Relaxed point defects in Rb2Li2HfTe4 (C222)

Each is one defect in a periodic cell, named by the atoms that it adds and removes. Nearby atoms may have rearranged, and its site needn't be the most stable one. Unless it was free, the lattice is the bulk crystal's, which may come from another functional.

One interstitial Cu atom (CuHf6Li12Rb12Te24), relaxed in r2SCAN+rVV10 with the lattice free:
55
Lattice="-0.0002 0.0214 -12.9009 -9.8331 7.3475 6.4385 0.0003 14.6948 12.8768" pbc="T T T"
Li -0.034 0.052 -12.811
Te -1.762 1.636 -11.333
Rb -1.739 3.739 -8.13
Li -0.034 0.077 -6.565
Hf -6.59 7.38 -6.338
Te -1.711 1.622 -4.945
Te -1.668 5.856 -4.887
Te -5 8.988 -4.781
Li -3.319 7.412 -3.25
Cu -6.571 7.412 -3.25
Te -8.157 8.956 -1.764
Rb -1.622 3.605 -1.659
Te -5 5.836 -1.719
Rb -5.015 11.193 -1.674
Te -1.668 8.969 -1.613
Hf -6.59 7.445 -0.162
Li -3.343 7.39 0.018
Hf -0.08 7.359 -0.044
Te -1.662 5.8 1.511
Te -5.054 8.996 1.458
Te -4.934 13.206 1.517
Te -8.306 16.374 1.51
Rb -4.971 3.716 1.627
Rb -8.253 11.048 1.611
Rb -1.739 11.086 1.63
Li -6.581 7.402 3.201
Li -0.112 7.402 3.2
Li -9.796 14.76 3.188
Li -3.354 14.76 3.188
Rb -4.971 11.087 4.774
Te -1.762 13.188 4.833
Rb -8.252 18.471 4.766
Te -5.054 5.807 4.943
Te -1.662 9.003 4.89
Te -8.306 13.145 4.866
Te -4.934 16.313 4.859
Te -8.131 8.934 4.978
Li -3.343 7.414 6.383
Hf -0.08 7.445 6.445
Li -6.62 14.745 6.417
Hf -3.328 14.756 6.4
Te -8.372 16.32 7.934
Te -4.899 13.193 7.974
Rb -8.241 11.095 8.088
Rb -1.622 11.199 8.06
Rb -5.015 18.326 8.051
Te -8.156 20.564 8.141
Li -3.281 14.749 9.639
Rb -8.241 18.403 11.19
Te -8.372 13.178 11.344
Te -1.711 13.182 11.346
Te -4.899 16.304 11.304
Hf -3.328 14.742 12.877
Li -6.62 14.753 12.861
Te -8.131 20.564 14.3
